Relaxed point defects in BaZrO3 (P63/mmc)

Each is one defect in a periodic cell, named by the atoms that it adds and removes. Nearby atoms may have rearranged, and its site needn't be the most stable one. Unless it was free, the lattice is the bulk crystal's, which may come from another functional.

One O vacancy (Ba18O53Zr18, charge +2), loosely relaxed in r2SCAN:
89
Lattice="9.0198 5.2076 0 0 10.4152 0 0 0 14.8103" pbc="T T T"
Zr 0.008 0.017 0.009
Zr 6.004 10.433 0.007
O 2.996 3.443 1.115
O 6.07 8.619 1.089
O 8.938 13.824 1.087
O 1.53 6.01 1.237
O 4.44 6.02 1.275
O 7.542 5.978 1.274
Ba 3 8.628 1.303
O 4.459 11.031 1.342
O 7.454 11.191 1.308
O 1.52 11.016 1.391
Ba 8.948 8.712 1.536
Ba 6.067 13.914 1.534
Zr 2.994 1.79 2.128
Zr 0.003 6.944 2.232
Zr 5.994 6.944 2.232
O 1.678 2.181 3.707
Ba 8.9 5.191 3.698
O 0.04 5.332 3.697
O 5.97 5.331 3.697
Ba 2.998 5.407 3.7
O 7.38 7.728 3.702
O 1.37 7.775 3.701
O 4.64 7.785 3.707
Ba 6.113 10.399 3.698
O 4.324 12.552 3.702
O 7.646 12.942 3.706
Zr 0.004 6.94 5.171
Zr 5.997 6.94 5.171
Zr 2.999 1.781 5.278
Ba 8.952 8.707 5.859
Ba 6.07 13.913 5.866
O 1.527 11.004 6.013
O 4.468 11.015 6.044
O 1.54 5.997 6.147
O 4.451 6.004 6.128
O 7.551 5.967 6.112
Ba 3.002 8.619 6.088
O 7.462 11.176 6.094
O 3.005 3.424 6.308
O 6.075 8.604 6.331
O 8.947 13.809 6.334
Zr 0.009 0.016 7.391
Zr 3.006 5.241 7.44
Zr 6.005 10.43 7.394
O 0.057 1.825 8.453
O 3.008 7.033 8.493
O 5.966 12.239 8.459
O 1.5 9.645 8.628
O 1.559 4.456 8.699
O 4.491 4.466 8.665
O 7.577 4.455 8.683
O 4.549 9.633 8.661
O 7.488 9.67 8.658
Ba 6.021 6.986 8.987
Ba 9.014 12.191 8.986
Ba 3.01 1.777 9.064
Zr 0.002 3.518 9.641
Zr 6.021 3.52 9.641
Zr 3.01 8.731 9.658
O 1.364 2.676 11.1
O 4.645 2.699 11.106
O 6.023 5.087 11.109
Ba 3.012 5.247 11.107
Ba 9.003 5.24 11.107
O 1.638 7.91 11.105
O 4.369 7.889 11.101
O 7.67 7.882 11.106
O 3.008 10.312 11.109
O 9.013 10.292 11.11
Ba 6.04 10.447 11.108
O 7.362 13.077 11.1
Zr 3.012 8.729 12.549
Zr 0.004 3.515 12.569
Zr 6.024 3.518 12.568
Ba 3.011 1.776 13.149
Ba 6.023 6.985 13.224
Ba 9.015 12.191 13.224
O 1.57 4.44 13.51
O 7.589 4.439 13.525
O 4.558 9.616 13.55
O 4.503 4.457 13.564
O 1.511 9.632 13.602
O 7.5 9.66 13.573
O 0.064 1.814 13.743
O 3.014 7.023 13.705
O 5.972 12.226 13.733
Zr 3.006 5.241 14.77

One O vacancy (Ba18O53Zr18, charge +1, atomic moments summing to 0.4 μB), loosely relaxed in r2SCAN:
89
Lattice="9.0198 5.2076 0 0 10.4152 0 0 0 14.8103" pbc="T T T"
Zr 0.004 0.01 0.005
Zr 6.008 10.425 0.004
O 3.006 3.447 1.149
O 6.051 8.63 1.114
O 8.978 13.837 1.112
O 1.519 5.997 1.233
O 4.439 6.024 1.276
O 7.534 5.978 1.258
O 1.481 11.112 1.345
O 4.489 11.101 1.306
O 7.45 11.205 1.297
Ba 2.998 8.662 1.442
Ba 8.973 8.689 1.566
Ba 6.044 13.894 1.569
Zr 2.999 1.758 2.197
Zr 5.998 6.931 2.236
Zr 9.019 12.138 2.234
O 1.649 2.386 3.709
Ba 8.966 5.201 3.697
O 0.02 5.327 3.694
Ba 2.999 5.302 3.699
O 5.984 5.324 3.694
O 1.372 7.739 3.701
O 7.382 7.727 3.702
O 4.648 7.761 3.708
Ba 6.047 10.406 3.697
O 4.367 12.779 3.704
O 7.655 12.953 3.707
Zr 3.003 1.752 5.211
Zr 0 6.925 5.167
Zr 6.002 6.925 5.167
Ba 8.978 8.685 5.83
Ba 6.046 13.892 5.832
Ba 3 8.653 5.949
O 1.531 5.98 6.144
O 4.452 5.997 6.124
O 7.546 5.962 6.122
O 1.491 11.089 6.055
O 4.498 11.08 6.076
O 7.461 11.182 6.102
O 3.01 3.42 6.292
O 6.056 8.608 6.315
O 8.983 13.816 6.315
Zr 0.005 0.009 7.395
Zr 3.006 5.226 7.423
Zr 6.008 10.423 7.396
O 0.023 1.807 8.484
O 3 7.015 8.504
O 5.977 12.222 8.486
O 1.495 9.653 8.644
O 1.561 4.438 8.696
O 7.578 4.437 8.688
O 4.49 4.462 8.668
O 4.556 9.63 8.672
O 7.492 9.668 8.663
Ba 3.008 1.763 9.037
Ba -0.001 6.976 8.988
Ba 6.017 6.976 8.989
Zr 0.002 3.511 9.64
Zr 6.018 3.511 9.64
Zr 3.009 8.721 9.65
O 1.36 2.667 11.099
O 4.641 2.697 11.104
O 0.002 5.083 11.111
O 6.026 5.084 11.111
Ba 3.012 5.24 11.109
Ba 9.013 5.235 11.105
O 1.633 7.907 11.105
O 4.368 7.877 11.099
O 7.658 7.891 11.105
O 3.015 10.303 11.112
Ba 6.028 10.442 11.107
O 7.364 13.071 11.098
Zr 0.004 3.507 12.568
Zr 6.021 3.508 12.568
Zr 3.012 8.716 12.558
Ba 3.009 1.763 13.174
Ba 0.001 6.974 13.224
Ba 6.018 6.974 13.223
O 1.575 4.411 13.517
O 7.593 4.414 13.519
O 4.567 9.606 13.542
O 4.505 4.446 13.569
O 1.51 9.636 13.593
O 7.505 9.653 13.571
O 0.029 1.788 13.701
O 3.006 6.997 13.684
O 5.986 12.202 13.698
Zr 3.007 5.226 14.787

One Ba vacancy (Ba17O54Zr18, charge -2), loosely relaxed in r2SCAN:
89
Lattice="9.0198 5.2076 0 0 10.4152 0 0 0 14.8103" pbc="T T T"
Zr 3.013 5.212 0.024
Zr 0 10.405 0.023
Zr 6.008 10.418 0.023
O 3.16 3.534 1.221
O 7.474 5.926 1.185
O 4.506 6.086 1.22
O 1.618 6.193 1.191
O 5.847 8.741 1.218
O 1.53 11.121 1.214
O 4.498 11.298 1.199
O 7.388 11.395 1.211
O 9.008 13.889 1.225
Ba 6.014 3.472 1.599
Ba 3.005 8.682 1.598
Zr 2.922 1.784 2.217
Zr 6.094 6.993 2.215
Zr 9.018 12.057 2.218
Ba 0.001 0.019 3.642
Ba 2.986 5.197 3.644
Ba 6.027 10.408 3.643
O 1.671 2.503 3.743
O 6.005 5.347 3.704
O 0.012 5.403 3.74
O 4.618 7.72 3.711
O 7.343 7.714 3.745
O 1.372 7.762 3.71
O 3.035 10.554 3.705
O 4.399 12.934 3.713
O 7.642 12.959 3.71
Zr 5.979 6.925 5.155
Zr 3.035 12.133 5.151
Zr 9.017 12.184 5.153
Ba 0.001 3.47 5.67
Ba 6.012 3.473 5.781
Ba 3.004 8.68 5.781
O 2.996 3.49 6.202
O 4.447 6.031 6.173
O 1.515 6.073 6.214
O 7.522 6.063 6.214
O 5.993 8.699 6.2
O 1.476 11.258 6.179
O 4.551 11.251 6.207
O 7.485 11.267 6.182
O 9.003 13.948 6.188
Zr 0.002 0.021 7.397
Zr 2.988 5.195 7.4
Zr 6.033 10.403 7.4
O 4.493 4.359 8.612
O 3.031 6.904 8.627
O 1.483 9.556 8.608
O 4.554 9.571 8.642
O 6.021 12.112 8.627
O 7.564 14.769 8.639
O 0.018 1.688 8.668
O 1.554 4.366 8.684
O 7.49 9.566 8.656
Ba 3.009 1.738 8.991
Ba 0.004 6.939 8.991
Ba 6.018 6.945 8.991
Zr 3.012 8.678 9.634
Zr 6.018 13.886 9.634
Zr 0.005 3.469 9.688
Ba 0.004 0.008 11.129
O 1.379 2.677 11.134
O 4.622 2.692 11.093
O 6.031 5.066 11.096
Ba 3.002 5.198 11.128
O 1.635 7.865 11.092
O 4.401 7.896 11.096
O 7.646 7.883 11.13
O 2.984 10.273 11.095
O 9.016 10.266 11.137
Ba 6.027 10.407 11.13
O 7.388 13.069 11.093
Zr 3.01 8.675 12.571
Zr 6.017 13.883 12.57
Zr 0.004 3.468 12.653
Ba 6.004 6.932 13.248
Ba 3.024 12.138 13.247
Ba 0.001 6.958 13.25
O 0.008 1.625 13.514
O 1.599 4.386 13.519
O 3.073 6.898 13.548
O 7.43 9.59 13.528
O 5.963 12.106 13.55
O 7.589 14.715 13.55
O 4.516 4.402 13.572
O 1.452 9.508 13.571
O 4.519 9.612 13.554

One Zr vacancy (Ba18O54Zr17, charge -4), loosely relaxed in r2SCAN:
89
Lattice="9.0198 5.2076 0 0 10.4152 0 0 0 14.8103" pbc="T T T"
Ba 0.005 3.47 0.725
O 2.796 3.508 1.209
O 7.649 6.237 1.205
O 1.67 6.271 1.243
O 5.753 8.727 1.245
O 7.59 11.075 1.217
O 1.589 11.037 1.252
O 4.596 5.828 1.379
O 4.679 11.484 1.365
O 8.758 13.933 1.372
Ba 6.011 3.473 1.617
Ba 3.004 8.678 1.625
Zr 2.964 1.768 2.226
Zr 6.059 6.968 2.226
Zr 9.014 12.098 2.225
Ba 0.003 0.051 3.683
O 1.573 2.331 3.729
O 4.272 2.728 3.738
Ba 2.97 5.189 3.683
O 0.212 5.413 3.748
O 6.245 5.358 3.745
O 4.531 7.56 3.725
O 1.27 7.926 3.733
O 7.245 7.886 3.74
Ba 6.047 10.392 3.68
O 3.224 10.565 3.737
O 7.528 12.742 3.731
Zr 5.99 6.939 5.163
Zr 3.02 12.151 5.161
Zr 9.016 12.181 5.166
Ba 6.007 3.479 5.842
Ba 3.002 8.689 5.826
Ba 0 3.475 6.047
O 2.782 3.509 6.197
O 4.553 5.87 6.174
O 1.632 6.305 6.236
O 5.751 8.726 6.179
O 1.585 11.071 6.185
O 7.595 11.107 6.215
O 4.647 11.467 6.218
O 8.772 13.967 6.162
O 7.607 6.267 6.258
Zr 0.01 0.04 7.444
Zr 2.967 5.2 7.445
Zr 6.041 10.386 7.445
O 1.398 4.531 8.545
O 7.412 9.338 8.521
O 0.244 1.717 8.561
O 4.391 4.16 8.602
O 7.459 4.527 8.646
O 1.389 9.367 8.622
O 3.228 6.886 8.687
O 4.448 9.73 8.665
O 6.232 12.097 8.653
Ba 2.976 1.748 8.908
Ba 0.007 6.904 8.896
Ba 6.048 6.96 8.898
Zr 3.009 8.674 9.697
Zr 6.016 13.881 9.661
Zr 0.008 3.469 9.973
O 1.671 2.82 10.868
O 7.621 7.567 10.864
O 8.755 10.448 10.859
O 5.785 5.032 11.104
Ba 2.999 5.177 11.136
Ba 9.007 5.226 11.138
O 2.729 10.232 11.141
Ba 6.04 10.421 11.144
O 4.772 12.91 11.11
O 7.482 13.298 11.108
O 1.795 7.666 11.153
O 4.493 8.135 11.153
Zr 3.013 8.678 12.649
Zr 6.017 13.884 12.602
Ba 2.758 1.947 13.063
Ba 6.325 7.057 13.071
Ba 8.972 11.828 13.066
O 0.21 1.495 13.606
O 4.433 4.166 13.642
O 7.435 4.505 13.604
O 1.62 4.632 13.6
O 7.22 9.487 13.616
O 4.271 9.929 13.648
O 6.226 12.151 13.622
O 3.468 6.971 13.663
O 1.322 9.14 13.686
Zr 3.075 5.258 14.782
Zr 0.015 10.334 14.782
Zr 5.941 10.445 14.781

One interstitial O atom (Ba18O55Zr18, charge -2), loosely relaxed in r2SCAN:
91
Lattice="9.0198 5.2076 0 0 10.4152 0 0 0 14.8103" pbc="T T T"
Zr 6.019 10.435 0.036
Zr 3.002 4.958 0.135
Zr 0.086 10.448 0.053
O 2.214 2.963 0.39
O 4.57 6.3 1.001
O 0.19 8.572 1.087
O 7.53 11.293 1.231
O 7.608 5.958 1.349
O 6.184 8.736 1.26
O 4.544 11.245 1.277
O 1.561 5.817 1.38
O 1.504 11.059 1.386
Ba 8.939 8.687 1.628
Ba 3.061 8.767 1.613
Ba 6.262 13.892 1.615
O 3.836 3.933 1.8
Zr 3.037 2.023 2.06
Zr 5.992 6.919 2.236
Zr 0.095 6.916 2.269
O 1.759 2.635 3.592
O 4.71 7.799 3.663
Ba 6.006 10.439 3.687
Ba 0.117 10.465 3.717
O 7.771 13.05 3.666
Ba 3.051 5.284 3.811
O 5.959 5.389 3.771
O 1.461 7.639 3.754
O 7.489 7.654 3.805
O 2.963 10.51 3.849
O 8.932 10.575 3.813
O 4.545 12.743 3.841
Zr 3.056 12.128 5.104
Zr 6.055 6.982 5.19
Zr 9.008 12.18 5.205
Ba 6.014 3.515 5.833
Ba 0.056 3.497 5.858
Ba 3.028 8.698 5.873
O 1.31 1.053 6.131
O 3.015 3.6 6.097
O 0.023 8.816 6.105
O 5.993 8.843 6.063
O 4.376 6.24 6.18
O 7.324 11.481 6.151
O 1.394 6.076 6.417
O 7.397 6.08 6.449
O 4.357 11.274 6.492
Zr 3.054 5.193 7.434
Zr 0.052 10.425 7.423
Zr 6.042 10.412 7.425
O 4.717 4.32 8.425
O 1.717 9.543 8.417
O 7.72 9.509 8.363
O 1.744 4.172 8.716
O 4.781 9.35 8.725
O 7.77 14.597 8.73
O 0.087 1.577 8.79
O 3.076 6.793 8.781
O 6.116 11.992 8.791
Ba 0.064 6.923 9.017
Ba 6.059 6.896 9.024
Ba 3.06 12.133 8.955
Zr 0.048 3.452 9.656
Zr 3.083 8.661 9.676
Zr 6.089 13.849 9.67
O 0.01 5.057 11.01
O 3.133 10.242 11.039
O 4.642 2.752 11.064
O 6.128 5.046 11.097
O 1.618 7.957 11.092
O 7.628 7.969 11.075
O 1.355 2.63 11.205
Ba 3.002 5.198 11.202
O 4.369 7.793 11.224
Ba 0.009 10.418 11.166
Ba 6.056 10.391 11.162
O 7.397 13.042 11.21
Zr 0.019 3.492 12.611
Zr 3.007 8.606 12.63
Zr 6.045 13.898 12.608
Ba 3.073 12.08 13.114
Ba 0.035 6.939 13.321
O 1.461 4.644 13.414
Ba 5.976 6.918 13.364
O 4.441 4.39 13.526
O 1.476 9.715 13.483
O 7.467 9.662 13.542
O 5.924 12.124 13.614
O 2.88 6.947 13.703
O 8.857 6.945 13.66
O 4.535 9.524 13.67
O 7.519 14.749 13.708

One interstitial O atom (Ba18O55Zr18, charge -1, atomic moments summing to 0.9 μB), loosely relaxed in r2SCAN:
91
Lattice="9.0198 5.2076 0 0 10.4152 0 0 0 14.8103" pbc="T T T"
Zr 6.036 10.426 0.032
Zr 3.013 5.094 0.066
Zr 0.083 10.44 0.051
O 2.338 3.019 0.513
O 4.554 6.278 1.024
O 0.172 8.577 1.09
O 6.212 8.708 1.227
O 7.538 11.287 1.23
O 4.566 11.182 1.314
O 1.581 5.836 1.386
O 7.606 5.934 1.352
O 1.518 11.067 1.38
Ba 3.059 8.719 1.586
Ba 6.255 13.867 1.581
O 3.751 3.837 1.697
Ba 8.963 8.683 1.663
Zr 3.052 1.859 2.197
Zr 6.011 6.918 2.241
Zr 0.092 6.916 2.269
O 1.742 2.641 3.632
O 4.709 7.811 3.652
Ba 0.089 10.445 3.723
Ba 6.019 10.427 3.7
O 7.762 13.046 3.661
Ba 3.031 5.261 3.801
O 5.926 5.375 3.753
O 1.457 7.641 3.759
O 7.472 7.639 3.787
O 2.954 10.572 3.79
O 8.935 10.571 3.803
O 4.512 12.755 3.826
Zr 6.032 6.973 5.189
Zr 3.033 12.145 5.168
Zr 9.001 12.172 5.208
Ba 6.013 3.507 5.829
Ba 0.031 3.491 5.862
Ba 3.019 8.694 5.857
O 1.311 1.033 6.127
O 3.028 3.594 6.107
O 0.03 8.803 6.111
O 5.999 8.824 6.075
O 7.319 11.465 6.145
O 4.354 6.236 6.161
O 1.39 6.056 6.402
O 7.392 6.055 6.419
O 4.352 11.252 6.478
Zr 3.047 5.201 7.436
Zr 0.038 10.417 7.429
Zr 6.04 10.406 7.431
O 4.706 4.338 8.438
O 7.709 9.518 8.385
O 1.707 9.559 8.434
O 1.739 4.175 8.712
O 4.775 9.358 8.734
O 7.764 14.596 8.728
O 0.067 1.588 8.773
O 3.06 6.805 8.769
O 6.098 12.001 8.779
Ba 0.058 6.924 9.013
Ba 6.061 6.905 9.024
Ba 3.055 12.133 8.977
Zr 0.052 3.453 9.653
Zr 3.077 8.664 9.669
Zr 6.082 13.855 9.664
O 0.028 5.061 11.014
O 4.644 2.75 11.078
O 6.128 5.051 11.089
O 1.619 7.965 11.096
O 7.643 7.956 11.097
O 3.139 10.247 11.054
Ba 6.057 10.398 11.149
O 1.364 2.632 11.2
Ba 3.015 5.2 11.166
O 4.365 7.79 11.224
Ba 0.015 10.417 11.152
O 7.391 13.041 11.211
Zr 0.023 3.505 12.598
Zr 6.044 3.495 12.601
Zr 3.013 8.635 12.615
Ba 3.073 12.095 13.118
Ba 0.024 6.949 13.29
Ba 6.007 6.941 13.334
O 1.488 4.617 13.439
O 4.449 4.432 13.514
O 1.482 9.725 13.486
O 7.476 9.685 13.519
O 7.533 4.374 13.679
O 2.872 6.97 13.722
O 8.939 7 13.726
O 4.543 9.539 13.658
O 5.92 12.161 13.658

One interstitial Ba atom (Ba19O54Zr18, charge +2), loosely relaxed in r2SCAN:
91
Lattice="9.0198 5.2076 0 0 10.4152 0 0 0 14.8103" pbc="T T T"
Zr 6.058 10.341 0.103
Zr 8.939 15.53 0.117
O 4.478 6.094 1.076
O 1.49 5.905 1.168
O 7.438 11.374 1.242
O 1.424 0.939 1.27
O 3.214 3.434 1.263
O 6.242 8.662 1.288
O 7.519 5.873 1.39
O 0.199 8.695 1.365
O 4.494 11.093 1.354
Ba 0.004 3.401 1.625
Ba 2.996 8.604 1.679
Ba 6.034 13.83 1.654
Zr 0.034 6.869 2.278
Zr 5.972 6.873 2.273
Zr 3.008 12.126 2.398
Ba 3.007 5.178 3.728
O 5.821 5.332 3.719
O 4.69 7.814 3.707
Ba 6.039 10.354 3.734
O 8.965 10.53 3.703
O 7.753 13.022 3.736
O 1.715 2.649 3.757
O 1.474 7.55 3.798
O 7.409 7.595 3.794
O 2.862 10.548 3.783
O 4.448 12.806 3.791
Ba 8.994 15.578 3.757
Zr 0.019 6.936 5.211
Zr 5.989 6.919 5.208
Zr 3.004 12.145 5.217
Ba 8.987 8.672 5.815
Ba 6.037 13.849 5.797
Ba 3.007 8.674 5.879
O 7.38 11.236 6
O 4.303 6.146 6.13
O 1.386 0.96 6.174
O 7.39 5.799 6.183
O 3.131 3.474 6.329
O 0.101 8.656 6.331
O 4.412 11.116 6.271
O 1.356 5.876 6.39
O 6.088 8.625 6.371
Zr 8.982 5.297 7.427
Zr 6.1 10.484 7.413
Zr 3.015 5.257 7.451
O 8.75 7.192 8.285
O 6.065 12.401 8.272
Ba 3.144 12.152 8.486
O 2.965 7.139 8.59
O 1.617 9.916 8.626
O 4.637 4.648 8.682
O 7.629 9.947 8.695
O 4.671 9.732 8.782
O 7.805 14.809 8.849
O 1.824 4.196 8.907
Ba 0.043 7.071 8.937
Ba 6.032 7.095 8.946
Zr 6.097 3.571 9.589
Zr 8.994 8.73 9.62
Zr 3.024 8.951 9.681
O 4.995 12.84 10.844
Ba 3.133 5.856 10.904
O 0.733 2.141 10.953
O 1.656 8.032 11.074
O 7.408 8.222 11.062
O 6.043 4.995 11.219
O 4.38 8.032 11.165
Ba 5.96 10.415 11.196
O 7.513 13.032 11.215
O 0.451 4.868 11.267
O 3.043 10.402 11.311
Ba 8.99 15.414 11.271
Ba 2.824 2.944 11.523
Zr 8.814 8.528 12.597
Zr 6.094 13.745 12.587
Zr 2.995 8.714 12.661
Ba 0.062 6.808 13.283
Ba 5.893 6.823 13.34
O 4.371 4.227 13.419
O 2.863 6.789 13.472
O 8.678 6.76 13.629
O 7.495 9.652 13.608
O 5.761 11.998 13.628
O 1.517 3.895 13.738
O 1.468 9.561 13.714
O 7.496 14.502 13.823
O 4.496 9.365 13.852
Ba 3.055 11.773 14.078
Zr 2.975 5.062 14.757

One interstitial Ba atom (Ba19O54Zr18, charge +3, atomic moments summing to 0.9 μB), loosely relaxed in r2SCAN:
91
Lattice="9.0198 5.2076 0 0 10.4152 0 0 0 14.8103" pbc="T T T"
Zr 6.054 10.35 0.113
Zr 8.944 15.552 0.117
O 4.521 6.061 1.045
O 3.235 3.422 1.239
O 1.514 5.883 1.186
O 6.266 8.625 1.227
O 7.468 11.331 1.25
O 1.446 0.921 1.274
O 0.199 8.659 1.306
O 7.541 5.837 1.433
O 4.513 11.081 1.368
Ba 0.018 3.396 1.667
Ba 3.003 8.613 1.671
Ba 6.063 13.825 1.675
Zr 0.053 6.866 2.284
Zr 5.994 6.87 2.266
Zr 3.023 12.126 2.395
Ba 3.027 5.178 3.734
O 5.825 5.334 3.732
O 4.705 7.811 3.689
Ba 6.056 10.36 3.74
O 8.983 10.53 3.724
O 7.772 13.017 3.734
O 1.728 2.65 3.753
O 1.487 7.554 3.795
O 7.418 7.601 3.78
O 2.872 10.552 3.782
O 4.462 12.81 3.784
Ba 9.014 15.565 3.761
Zr 0.037 6.933 5.219
Zr 6 6.916 5.195
Zr 3.019 12.153 5.201
Ba 9.003 8.66 5.785
Ba 6.06 13.855 5.808
Ba 3.016 8.678 5.863
O 7.394 11.256 6.023
O 1.422 0.959 6.193
O 7.409 5.823 6.191
O 4.318 6.167 6.159
O 4.438 11.114 6.249
O 3.146 3.48 6.318
O 0.115 8.666 6.331
O 1.352 5.869 6.426
O 6.118 8.63 6.36
Zr 9.002 5.305 7.432
Zr 6.098 10.475 7.393
Zr 3.033 5.253 7.456
O 8.781 7.219 8.288
O 6.03 12.379 8.301
Ba 3.191 12.112 8.42
O 2.963 7.099 8.622
O 1.611 9.891 8.648
O 4.647 4.639 8.67
O 7.616 9.984 8.733
O 4.67 9.703 8.764
O 7.785 14.815 8.832
O 1.865 4.125 8.946
Ba 6.026 7.042 8.869
Ba 0.063 7.117 8.921
Zr 6.092 3.563 9.596
Zr 9.005 8.811 9.553
Zr 3.035 8.906 9.68
O 4.93 12.881 10.877
O 0.392 2.171 11.022
Ba 3.182 5.778 10.986
O 7.394 8.093 11.046
O 1.671 8.011 11.09
O 6.038 5.006 11.209
O 4.396 8.044 11.175
Ba 5.963 10.466 11.167
O 7.464 13.025 11.206
O 0.412 4.856 11.251
O 3.013 10.433 11.29
Ba 8.95 15.341 11.285
Ba 2.695 2.744 11.434
Zr 6.031 13.777 12.592
Zr 8.851 8.617 12.704
Zr 2.993 8.727 12.662
O 4.255 4.192 13.313
Ba 0.037 6.885 13.316
Ba 5.914 6.854 13.358
O 2.864 6.817 13.507
O 7.423 9.707 13.514
O 1.498 3.924 13.744
O 8.669 6.843 13.713
O 1.451 9.595 13.678
O 5.777 12.04 13.667
O 4.485 9.402 13.848
O 7.466 14.573 13.79
Ba 3.096 11.809 14.103
Zr 2.995 5.085 14.772

One interstitial Zr atom (Ba18O54Zr19, charge +4), loosely relaxed in r2SCAN:
91
Lattice="9.0198 5.2076 0 0 10.4152 0 0 0 14.8103" pbc="T T T"
Zr 8.893 5.252 0.017
Ba 5.543 3.326 0.583
O 4.28 11.34 0.872
O 1.354 6.297 1
O 7.409 6.326 0.971
O 2.731 3.491 1.119
O 4.428 5.846 1.304
O 5.709 8.759 1.318
O 1.293 11.108 1.437
O 7.18 11.381 1.436
Ba 8.937 8.633 1.517
Ba 2.964 8.711 1.516
O 8.065 14.05 1.794
Zr 2.917 1.716 2.152
Zr 5.931 6.973 2.198
Zr 8.96 12.098 2.251
Zr 6.479 13.876 3.135
O 4.636 2.695 3.266
O 7.356 7.681 3.6
O 1.131 7.906 3.594
Ba 3.019 5.146 3.669
O 0.017 5.427 3.658
Ba 6.014 10.269 3.736
O 3.223 10.66 3.674
O 1.796 2.546 3.772
O 4.632 7.503 3.808
O 6.198 5.218 3.859
Ba 0.243 10.549 3.873
O 7.395 12.735 4.309
Zr 6.126 6.968 5.243
Zr 3.142 12.139 5.209
Zr 0.156 6.918 5.312
Ba 0.112 3.461 5.939
O 1.878 6.119 5.945
Ba 3.135 8.656 5.978
O 4.866 11.411 6.016
O 3.23 3.559 6.093
O 7.808 6.151 6.087
O 6.122 8.764 6.133
O 0.2 8.695 6.271
O 1.752 11.244 6.308
Ba 6.028 3.527 6.399
O 4.772 6.05 6.444
O 7.91 11.092 6.51
Zr 3.059 5.233 7.415
Zr 6.116 10.415 7.428
Zr 0.084 10.438 7.462
O 1.416 4.431 8.459
O 7.464 4.463 8.514
O 4.429 9.667 8.499
O 0.055 1.729 8.627
O 2.971 6.948 8.583
O 6.108 12.16 8.554
O 4.383 4.262 8.676
O 7.315 9.433 8.782
O 1.377 9.561 8.79
Ba 2.988 1.732 9.026
Ba 0.033 6.969 9.026
Ba 6.023 6.97 9.018
Zr 0.004 3.504 9.644
Zr 6.016 3.482 9.598
Zr 3.027 8.694 9.666
O 4.71 12.986 11.034
O 7.449 13.198 11.032
O 1.398 2.768 11.079
O 5.957 5.061 11.065
Ba 2.993 5.233 11.113
Ba 9.011 5.244 11.081
O 4.386 7.959 11.066
O 8.894 10.245 11.136
Ba 5.975 10.379 11.099
O 1.666 7.816 11.174
O 7.689 7.796 11.177
O 2.891 10.261 11.181
Zr 6.031 13.879 12.388
Zr 8.982 8.646 12.575
Zr 2.928 8.685 12.616
Ba 2.978 1.732 13.106
Ba 8.975 12.116 13.134
Ba 5.943 6.954 13.179
O 4.367 4.289 13.452
O 1.484 4.465 13.497
O 4.585 9.522 13.509
O 6.081 12.057 13.477
O 0.18 1.602 13.59
O 3.175 6.898 13.583
O 7.49 14.715 13.622
O 7.533 9.435 13.819
O 1.419 9.318 13.908
Zr 2.875 5.257 14.74
Zr 5.945 10.37 14.782

O in place of one Ba atom (Ba17O55Zr18, charge -2), loosely relaxed in r2SCAN:
90
Lattice="9.0198 5.2076 0 0 10.4152 0 0 0 14.8103" pbc="T T T"
Zr 3.03 5.2 0.02
Zr 5.977 10.366 0.015
Zr 9.012 15.605 0.022
O 5.733 8.476 0.767
O 3.218 3.379 1.025
O 0.067 8.542 1.083
O 1.52 11.065 1.247
O 7.493 5.746 1.298
O 1.623 6.025 1.276
O 4.507 5.978 1.272
O 4.493 11.084 1.317
O 7.372 11.282 1.261
Ba 3.009 8.624 1.564
Ba 6.024 13.846 1.571
Zr 2.932 1.753 2.201
Zr 6.128 6.993 2.174
Zr 9.013 11.986 2.218
O 7.549 8.459 2.715
Ba 2.963 5.167 3.613
O 4.841 7.895 3.635
Ba 0.072 10.351 3.606
O 1.739 2.593 3.687
O 1.443 7.708 3.707
Ba 5.997 10.496 3.694
O 4.436 12.879 3.674
O 7.696 12.998 3.651
O 5.897 5.392 3.813
O 7.633 7.448 3.809
O 2.933 10.579 3.803
O 0.031 5.434 3.852
Zr 3.009 1.782 5.153
Zr 5.91 6.946 5.196
Zr 0.014 7.024 5.165
Ba 0.007 3.524 5.786
Ba 6.016 3.492 5.801
Ba 2.974 8.763 5.843
O 3.084 3.67 6.025
O 0.063 8.916 5.999
O 6.15 8.85 6.005
O 4.319 6.34 6.237
O 7.41 11.51 6.237
O 1.404 1.103 6.265
O 7.406 6.11 6.349
O 4.469 11.305 6.312
O 1.407 6.137 6.405
Zr 2.984 5.203 7.423
Zr 9.012 5.234 7.398
Zr 6.044 10.409 7.388
O 4.622 4.33 8.447
O 1.591 9.491 8.423
O 4.634 9.334 8.542
O 7.603 9.529 8.509
O 1.645 4.129 8.615
O 7.668 14.541 8.587
O 2.977 6.748 8.817
O 8.972 6.767 8.813
O 5.953 11.972 8.776
Ba 0.016 6.907 8.997
Ba 6.027 6.918 9.015
Ba 3.019 12.119 8.967
Zr 3.022 8.646 9.617
Zr 6.038 13.848 9.627
Zr 0.02 3.435 9.698
O 6.114 5.042 10.998
O 0.079 5.052 11.046
O 3.022 10.267 10.959
O 4.587 2.763 11.092
Ba 2.987 5.183 11.139
O 1.604 7.938 11.103
O 4.37 7.861 11.136
O 7.609 7.966 11.137
Ba 6.02 10.401 11.128
O 1.339 2.625 11.19
Ba 9.016 5.207 11.157
O 7.34 13.001 11.152
Zr 6.001 3.474 12.575
Zr 3.001 8.708 12.558
Zr 9.009 8.699 12.66
Ba 3.003 1.738 13.249
Ba 5.99 6.947 13.245
Ba 9.016 12.174 13.269
O 4.5 9.785 13.409
O 1.588 4.452 13.483
O 4.509 4.564 13.455
O 1.462 9.68 13.486
O 7.459 9.77 13.45
O 7.578 14.765 13.522
O 8.924 6.909 13.607
O 2.997 7.029 13.697
O 5.876 12.237 13.723
